Relaxed structures: amorphous Zr36Ta30Ge22Te12 oxide

A learned potential made each cell by melting and quenching, and DFT then relaxed it at 0 K.

A cell of the glass, with its volume free (Ge7O69Ta10Te4Zr11), relaxed in r2SCAN+rVV10:
101
Lattice="11.2891 0 0 0 11.2891 0 0 0 11.2891" pbc="T T T"
O 3 5.911 0.057
O 4.138 10.391 0.138
O 1.522 11.263 0.06
O 2.556 3.026 0.229
Ge 10.055 1.359 0.334
Ge 8.443 9.401 0.376
O 7.367 10.738 0.379
O 7.474 7.881 0.481
O 8.619 2.191 0.668
O 0.147 2.287 0.889
O 10.018 6.512 0.882
Ge 4.448 5.511 0.972
Ta 1.852 1.436 1.138
Zr 5.628 0.061 1.247
O 10.07 11.17 1.343
Zr 7.211 3.393 1.414
O 4.892 3.941 1.581
O 3.724 1.198 1.83
O 2.828 8.654 1.874
O 9.072 8.943 2.037
O 6.213 1.815 2.209
O 7.183 5.434 2.176
Zr 8.641 6.836 2.338
O 4.355 6.451 2.51
O 5.868 10.068 2.708
O 1.42 1.06 2.97
O 8.523 3.542 3.004
Ta 9.532 10.555 3.106
Zr 4.415 2.592 3.17
O 8.852 0.908 3.609
O 7.177 7.556 3.587
Ta 3.398 8.106 3.598
Zr 5.985 5.911 3.839
O 10.982 2.645 3.995
O 2.726 3.604 3.973
O 9.497 6.292 4.048
O 5.783 3.808 4.174
O 11.064 10.611 4.15
O 2.02 7.453 4.436
Ta 9.155 2.706 4.467
Zr 6.268 9.212 4.501
O 3.973 9.797 4.528
O 8.305 9.853 4.455
Ta 0.588 1.077 4.684
O 4.931 7.493 4.67
O 4.486 1.434 4.816
O 0.421 4.989 4.859
O 2.013 0.141 5.49
Ge 3.752 11.286 5.47
O 7.69 1.933 5.645
Te 1.965 4.199 5.583
Ta 10.215 5.852 5.741
O 9 4.126 5.758
O 6.505 5.517 5.816
O 6.295 10.846 5.814
O 10.322 1.154 6.045
Zr 8.488 11.206 6.128
O 1.235 2.516 6.151
Zr 6.294 3.37 6.154
O 10.994 7.487 6.155
O 6.828 8.349 6.425
O 4.354 3.904 6.742
O 9.851 9.84 6.75
Te 0.3 9.204 6.797
O 8.714 6.22 7.149
O 4.117 11.116 7.161
Ta 6.863 6.789 7.298
O 10.79 4.822 7.423
Ge 5.937 11.228 7.577
O 5.88 1.794 7.797
O 7.696 11.151 7.9
O 7.049 4.127 7.993
O 5.036 6.438 7.964
Zr 11.232 1.709 8.088
Ge 4.085 5.019 8.055
Ta 9.088 4.395 8.198
O 0.639 11.121 8.186
O 9.456 2.558 8.371
O 2.447 5.345 8.543
O 0.192 8.581 8.543
O 1.234 2.888 9.113
O 7.239 7.284 9.139
O 5.42 10.331 9.077
Ta 5.875 2.795 9.51
O 4.285 3.908 9.516
O 2.536 9.506 9.595
Te 3.74 11.01 9.68
O 9.292 5.115 9.852
O 10.523 0.732 10.028
Zr 0.275 10.093 9.972
Ta 2.024 4.251 10.139
Te 10.641 6.74 10.432
O 9.729 9.256 10.527
O 5.381 1.409 10.596
O 7.058 3.568 10.635
Ge 6.298 7.271 10.582
O 4.753 8.009 10.64
O 0.536 5.22 10.655
O 0.835 8.056 11.012
O 5.848 5.71 11.216
Zr 2.885 8.216 11.251

A cell of the glass, with its volume free (Ge7O71Ta10Te4Zr12), relaxed in r2SCAN+rVV10:
104
Lattice="11.2213 0 0 0 11.2213 0 0 0 11.2213" pbc="T T T"
Zr 1.565 8.875 0.178
O 2.795 4.25 0.326
O 3.353 8.007 0.313
O 9.388 10.537 0.739
O 7.045 5.162 0.77
O 1.348 1.92 1.017
O 3.881 2.136 0.996
Ta 9.086 5.142 0.987
O 10.452 6.766 0.977
O 6.097 8.08 0.98
O 8.839 3.309 1.13
Ta 10.64 2.485 1.263
O 4.952 10.947 1.295
Te 5.627 3.915 1.372
O 6.354 2.165 1.555
O 11 4.385 1.824
O 2.135 6.046 1.809
O 2.712 10.074 1.827
O 0.784 8.436 2.093
Zr 4.734 9.081 2.102
Zr 3.257 0.866 2.406
Te 0.412 6.394 2.417
O 10.12 1.315 2.542
O 8.655 8.637 2.585
Zr 9.105 10.622 2.699
O 8.947 5.779 2.822
O 6.544 4.024 3.126
O 3.273 8.051 3.276
O 7.449 0.269 3.381
O 1.563 0.449 3.387
Ta 1.578 9.769 3.491
Ge 8.53 7.297 3.637
O 4.6 1.373 3.708
O 10.842 10.142 3.725
Zr 6.473 1.999 3.802
O 5.664 9.465 3.809
O 4.678 5.694 4.081
O 7.003 6.919 4.318
Te 3.125 6.578 4.452
O 3.061 10.219 4.732
O 2.434 3.214 4.939
O 1.053 8.56 4.946
Zr 6.611 5.044 4.964
O 9.771 7.397 4.959
O 8.667 9.821 5.058
O 7.805 3.216 5.219
Zr 6.728 10.193 5.345
O 5.282 3.328 5.381
O 0.192 5.151 5.457
Ta 10.492 9.31 5.492
O 6.7 1.006 5.706
Te 0.675 3.382 5.833
O 3.673 7.556 6.004
Ge 3.438 9.304 6.153
Ta 3.793 3.009 6.399
O 8.296 5.645 6.393
Ge 7.79 2.108 6.64
O 10.954 10.706 6.585
O 5.787 5.752 6.716
Zr 10.201 6.319 6.734
O 4.981 9.906 6.801
O 3.606 1.264 6.942
O 7.033 8.388 6.957
O 2.102 4.05 7.097
O 9.38 1.801 7.215
O 10.775 8.273 7.177
O 2.339 9.663 7.488
O 7.405 10.851 7.554
O 11.034 3.738 7.73
Ta 7.119 6.605 7.662
O 6.973 2.683 8.083
O 4.429 3.757 8.057
O 1.087 0.786 8.358
Zr 0.287 9.928 8.424
O 0.253 6.08 8.479
O 9.056 6.798 8.494
Ta 6.412 9.69 8.468
Zr 3.121 0.104 8.575
Ge 1.303 4.588 8.657
Zr 10.693 1.872 8.799
Ge 5.938 3.789 8.929
O 6.812 5.304 9.189
O 6.099 7.684 9.166
O 9.923 11.078 9.17
O 2.695 5.526 9.262
O 5.019 10.747 9.411
O 1.217 3.153 9.738
O 3.444 1.55 9.945
O 7.721 9.438 9.862
O 1.874 10.189 9.928
Ta 10.357 6.789 10.022
O 10.888 8.686 10.025
Ge 8.677 10.831 10.419
O 7.355 0.75 10.539
O 5.692 3.144 10.545
O 10.153 4.931 10.532
O 10.247 1.874 10.748
O 1.178 6.943 10.738
Ta 6.513 6.865 10.878
Zr 5.458 1.028 11.045
Ge 2.477 2.62 11.035
O 4.853 5.931 10.998
O 8.468 6.797 10.968
Ta 2.913 6.061 11.069

A cell of the glass, with its volume free (Ge7O71Ta10Te4Zr12), relaxed in r2SCAN+rVV10:
104
Lattice="11.1761 0 0 0 11.1761 0 0 0 11.1761" pbc="T T T"
O 5.161 11.034 0.166
O 10.085 3.698 0.348
Ge 6.629 8.311 0.333
Zr 0.558 9.687 0.45
O 1.581 7.784 0.624
O 7.424 9.859 0.601
O 7.431 1.786 0.782
O 2.333 5.076 0.773
Ge 9.956 6.828 0.903
Ta 2.428 3.166 1.014
O 4.36 3.27 1.004
O 10.133 8.539 1.015
Zr 8.408 3.563 1.261
Ta 3.522 11.161 1.286
O 10.509 11.174 1.342
O 8.473 6.019 1.387
Ge 1.968 6.479 1.76
O 1.922 10.28 1.811
O 3.629 7.246 1.889
O 0.039 6.162 1.984
O 6.42 7.692 2.022
O 2.725 1.578 2.296
O 5.123 0.995 2.462
O 1.164 3.437 2.525
O 6.705 4.082 2.515
Ta 5.199 2.917 2.693
O 4.428 9.891 2.658
O 9.157 1.972 2.782
Te 9.826 0.121 3.053
Zr 7.399 6.032 3.136
O 9.278 4.436 3.174
Ta 4.718 8.031 3.21
O 1.97 5.907 3.45
O 3.877 3.845 3.582
O 0.332 0.589 3.743
Zr 0.141 5.037 3.782
O 5.458 6.293 3.865
Zr 1.655 2.046 3.99
O 8.455 7.139 4.312
Zr 5.259 11.148 4.349
Ge 9.214 2.945 4.362
O 5.909 2.205 4.5
O 3.338 7.615 4.555
O 10.951 3.214 4.737
O 3.406 1.041 4.757
Zr 3.587 5.532 4.85
O 5.258 9.071 4.858
O 7.143 10.961 4.925
O 9.347 1.332 5.23
O 7.951 3.847 5.236
O 10.326 9.29 5.178
O 10.623 6.111 5.273
O 2.028 4.142 5.385
O 5.181 4.732 5.914
Ta 9.509 7.598 5.857
O 2.112 9.834 5.924
O 1.389 1.645 6.101
Ta 6.335 3.231 6.12
Ge 8.127 0.482 6.185
Zr 3.783 8.776 6.331
Ge 0.44 9.698 6.352
O 4.557 10.807 6.526
O 7.867 8.353 6.557
Ta 3.341 1.194 6.725
O 3.632 6.588 6.795
O 4.719 2.341 6.882
Te 0.876 3.349 6.915
O 7.302 1.782 6.998
O 0.2 8.03 6.985
O 8.827 10.651 7.37
O 0.182 10.845 7.641
O 9.304 6.779 7.721
O 2.427 2.788 7.949
O 6.696 4.11 7.932
O 6.063 6.883 8.048
Te 4.661 5.6 8.118
Ta 7.593 8.05 8.449
O 3.746 8.837 8.399
O 3.082 0.383 8.498
O 0.706 5.603 8.539
O 11.169 2.41 8.63
O 9.275 4.209 8.709
Ta 10.98 7.256 8.76
Ge 9.931 10.636 8.815
O 6.573 9.521 8.88
O 9.57 8.875 9.08
Te 7.777 3.191 9.17
O 6.063 0.852 9.353
Zr 4.689 10.474 9.37
Zr 1.53 1.311 9.496
O 3.676 6.247 9.587
O 1.062 8.405 9.554
Zr 10.942 4.232 9.84
O 8.804 0.327 9.892
O 0.191 11.019 10.058
O 7.605 7.427 10.35
Zr 3.084 8.003 10.296
O 10.379 6.3 10.447
O 1.355 3.129 10.586
O 7.385 4.187 10.718
Ta 7.148 0.34 10.831
O 5.02 8.48 10.821
O 2.956 10.058 10.765
O 2.8 1.373 11.135

A cell of the glass, with its volume free (Ge7O71Ta10Te4Zr12), relaxed in r2SCAN+rVV10:
104
Lattice="11.2201 0 0 0 11.2201 0 0 0 11.2201" pbc="T T T"
O 6.558 5.905 0.013
O 0.468 7.034 0.102
Te 4.236 0.026 0.284
O 0.02 3.097 0.3
O 5.33 3.132 0.493
Zr 1.089 1.432 0.609
Ta 4.993 7.513 0.569
O 4.863 9.482 0.583
Te 9.045 0.142 0.732
O 9.242 5.393 0.74
Zr 3.551 3.896 0.965
O 3.043 7.716 1.023
O 2.527 11.108 0.982
O 8.86 2.69 1.146
O 1.905 5.148 1.15
Ge 7.751 6.089 1.365
O 6.866 7.832 1.431
O 10.669 0.446 1.644
O 4.589 5.816 1.604
Te 1.544 6.833 1.769
O 2.315 2.355 2.092
O 7.071 4.601 2.295
Ge 7.937 3.061 2.543
O 6.855 1.7 2.598
O 9.158 9.499 2.709
O 6.483 10.035 2.863
O 4.351 3.607 2.974
Ge 7.603 8.608 2.988
O 8.218 6.777 3.069
Zr 5.402 5.357 3.425
O 4.352 0.82 3.526
Ge 3.356 2.248 3.508
O 1.897 5.599 3.837
Ta 6.223 0.417 3.865
O 5.374 7.297 3.879
O 0.583 9.657 3.882
O 8.877 3.097 4
Ta 10.06 10.575 4.111
O 8.237 0.051 4.505
O 10.91 0.975 4.571
O 7.52 8.458 4.814
O 2.543 2.867 4.933
O 6.909 4.727 5.008
O 4.308 5.12 5.117
O 10.172 6.983 5.07
Ge 1.824 9.85 5.107
O 2.205 0.293 5.34
O 6.504 1.749 5.317
Zr 8.167 6.43 5.282
O 3.313 8.936 5.358
O 5.835 10.498 5.449
Ta 2.401 5.009 5.464
Zr 5.414 8.482 5.546
O 9.78 9.731 5.811
Zr 0.962 1.792 5.947
Zr 8.266 2.848 5.87
O 0.952 4.044 6.42
O 2.326 6.586 6.42
O 6.407 6.723 6.404
O 0.989 8.844 6.408
O 9.027 4.757 6.649
Ta 10.417 7.918 6.62
Zr 7.727 10.565 6.551
O 10.324 2.603 6.683
Zr 5.575 4.881 6.74
O 8.555 1.136 7.03
O 8.68 7.476 7.132
O 6.62 3.18 7.28
O 3.637 4.309 7.342
O 6.654 9.087 7.331
Te 5.3 1.681 7.362
O 11.193 6.299 7.445
O 4.514 7.855 7.392
Ta 2.697 8.224 7.432
O 0.491 0.435 7.469
Ta 10.644 4.369 7.638
O 6.378 0.385 8.043
O 2.376 1.959 8.02
O 2.603 10.048 7.961
Zr 10.047 1.051 8.428
O 9.078 10.331 8.38
Zr 6.471 7.502 8.524
O 6.084 5.488 8.579
Ge 2.045 0.316 8.736
O 10.666 8.207 8.919
O 4.857 2.659 9.017
O 10.365 3.036 9.05
O 1.327 4.774 9.03
O 2.092 7.432 9.023
Ta 2.918 3.649 9.051
O 10.122 5.356 9.49
Ta 0.45 6.578 9.524
Ge 9.262 9.08 9.592
O 3.651 0.129 9.724
O 7.89 8.077 9.82
O 0.786 0.537 9.975
O 7.948 3.52 10.02
O 4.982 7.576 9.986
Zr 6.077 4.086 10.173
O 3.903 4.777 10.227
O 9.365 1.104 10.385
O 2.556 2.64 10.736
Ta 9.622 3.811 10.872
O 9.728 9.745 11.149

A cell of the glass, with its volume free (Ge8O71Ta10Te3Zr12), relaxed in r2SCAN+rVV10:
104
Lattice="11.2406 0 0 0 11.2406 0 0 0 11.2406" pbc="T T T"
O 10.705 4.388 0.006
O 1.933 0.015 0.21
O 7.609 7.064 0.185
Zr 6.394 1.189 0.343
O 7.601 2.759 0.358
Ge 0.255 0.386 0.774
O 5.831 8.934 0.804
O 0.081 2.106 0.935
Zr 3.593 4.026 0.921
O 1.037 7.929 0.958
O 4.283 1.958 1.06
O 3.416 6.103 1.304
Te 5.887 7.138 1.388
O 1.602 4.533 1.527
Zr 9.182 6.885 1.576
Ta 2.255 9.654 1.554
O 5.618 4.291 1.679
O 8.761 4.845 1.832
Zr 10.708 3.925 2.012
Ta 7.316 3.577 2.063
Ta 1.752 6.404 2.135
O 0.566 10.478 2.099
O 10.983 6.026 2.217
O 9.292 8.763 2.251
O 6.43 1.611 2.457
O 3.548 10.685 2.524
O 9.118 2.525 2.682
O 7.307 6.873 2.727
O 2.544 8.265 2.865
Zr 4.539 1.406 3.138
O 3.203 3.091 3.157
O 5.162 7.964 3.285
O 0.495 3.659 3.836
O 2.13 5.828 3.913
O 8.477 11.006 3.852
O 10.925 1.098 4.024
Ge 9.224 1.399 4.001
O 7.167 3.842 3.96
Ta 9.418 9.266 4.039
O 11.051 8.025 4.082
Zr 3.964 9.273 4.26
O 5.124 11.004 4.449
Te 2.178 4 4.547
O 4.95 5.401 4.705
Zr 6.502 7.049 4.723
O 2.035 10.17 4.652
O 5.31 2.329 4.914
O 8.214 8.185 4.867
Zr 0.82 0.376 5.428
Ta 6.047 4.157 5.448
O 10.627 10.002 5.424
O 8.349 1.832 5.475
Ta 0.854 8.583 5.529
Zr 6.685 0.588 5.555
O 2.822 7.972 5.622
O 7.256 5.559 5.847
O 2.019 1.917 5.923
O 5.51 8.503 5.877
O 7.449 10.264 6.487
O 0.351 7.399 6.824
O 2.178 5.57 7.012
O 1.255 10.072 6.994
O 10.936 1.174 7.052
Ge 3.115 7.03 7.123
O 11.012 3.723 7.202
O 5.985 1.134 7.29
Ge 6.579 9.002 7.281
O 5.634 3.92 7.533
O 4.708 6.424 7.493
Zr 1.432 2.37 7.842
O 7.365 7.549 7.833
Te 9.625 2.204 7.956
Zr 0.351 5.567 7.994
Ge 5.191 2.348 8.199
O 2.868 8.308 8.319
O 3.459 2.204 8.392
O 9.718 6.213 8.578
O 8.847 0.579 8.688
Ta 1.887 9.955 8.729
O 5.894 9.56 8.786
O 1.604 0.642 8.963
O 1.373 4.022 9.085
Ta 5.355 5.676 9.143
O 3.654 10.572 9.222
O 10.874 2.186 9.442
O 7.173 5.51 9.435
O 8.766 9.04 9.418
Ta 8.386 7.123 9.452
O 1.139 6.43 9.674
O 0.509 9.177 9.735
O 5.456 1.945 9.884
Ge 8.916 10.666 10.015
O 5.1 7.293 10.086
O 4.383 4.584 10.282
Zr 3.418 1.123 10.357
Ta 4.828 9.302 10.35
Ge 0.601 3.291 10.566
Ge 0.378 7.65 10.576
O 9.946 7.273 10.937
O 2.28 2.752 10.997
O 10.284 10.874 11.074
O 7.585 10.992 11.064
O 3.121 8.96 11.217
O 4.864 11.03 11.233

A cell of the glass, with its volume free (Ge7O71Ta10Te4Zr12), relaxed in r2SCAN+rVV10:
104
Lattice="11.285 0 0 0 11.285 0 0 0 11.285" pbc="T T T"
O 1.157 4.259 0.18
Zr 11.028 10.986 0.171
Ta 1.768 2.396 0.378
Ta 3.117 10.867 0.571
O 11.217 6.45 0.741
O 6.95 0.748 0.827
Ta 8.073 3.992 1.032
Zr 4.936 4.076 1.147
O 1.367 0.634 1.173
O 6.499 5.577 1.155
O 3.619 5.595 1.314
Te 10.301 8.011 1.433
Ta 3.594 7.625 1.535
O 9.465 11.171 1.517
O 3.901 1.101 1.616
O 0.211 9.41 1.566
O 3.445 9.533 1.85
Zr 1.553 5.259 2.074
O 1.9 7.278 2.102
O 9.11 2.755 2.159
O 2.106 3.044 2.201
O 6.62 3.184 2.232
O 8.685 5.289 2.27
Zr 8.081 0.747 2.467
Te 6.928 6.754 2.644
O 5.196 7.517 2.596
O 11.22 4.498 3.034
O 4.429 3.672 3.096
O 10.604 7.528 3.296
Zr 3.36 1.816 3.355
O 2.052 0.214 3.634
O 6.948 10.541 3.614
Ta 9.597 4.096 3.73
O 2.304 5.386 3.937
Ge 6.044 3.587 4.006
O 6.458 5.497 3.985
O 9.294 0.568 4.25
O 5.576 1.731 4.301
O 1.828 8.721 4.414
O 7.78 3.33 4.576
O 9.18 5.691 4.717
Ge 0.241 8.073 4.68
O 6.996 7.891 4.827
O 4.461 9.621 4.753
Ta 2.68 10.344 4.947
Ta 6.355 9.673 5.109
O 10.124 3.154 5.314
O 3.513 1.001 5.367
Ge 1.701 5.531 5.529
O 10.678 9.414 5.467
O 5.173 3.891 5.619
O 0.366 6.67 5.732
Ta 9.595 10.933 5.765
Ta 7.825 6.332 5.873
O 1.312 3.859 6.03
O 8.006 10.128 6.127
Te 5.196 1.511 6.235
O 7.216 1.606 6.397
Ta 8.596 2.815 6.435
O 1.845 10.514 6.58
O 5.618 10.941 6.573
O 2.931 5.989 6.663
O 6.028 6.227 6.803
O 9.788 1.089 7.005
O 7.966 4.602 6.958
O 8.673 7.384 6.986
Zr 4.48 4.876 7.184
Ge 1.451 3.208 7.635
O 6.016 8.75 7.695
O 1.028 1.55 7.935
O 3.146 3.423 8.104
O 3.777 0.502 8.302
Ge 6.093 7.168 8.327
O 8.812 2.916 8.422
O 0.77 8.834 8.459
O 5.618 3.802 8.599
O 3.385 9.147 8.627
Zr 1.82 10.777 8.616
O 0.213 3.877 8.748
O 4.459 6.534 8.784
Te 10.236 8.698 8.833
Zr 5.263 10.354 8.755
Zr 10.441 1.77 9.052
Zr 7.511 4.338 9.215
O 10.233 6.852 9.25
O 11.137 11.121 9.29
O 6.122 1.144 9.368
Zr 4.338 2.177 9.392
O 7.197 6.327 9.353
Ge 3.089 7.571 9.356
O 1.788 6.435 9.547
O 7.025 10.055 9.797
Zr 0.138 5.507 10.104
O 9.006 0.839 10.221
O 2.594 1.263 10.295
Ge 7.347 0.352 10.46
O 9.088 4.434 10.743
O 10.214 9.097 10.712
O 1.759 10.123 10.711
O 4.519 10.646 10.687
O 0.008 1.973 10.912
O 6.631 3.599 10.998
O 3.751 7.841 10.978
O 3.719 3.221 11.085
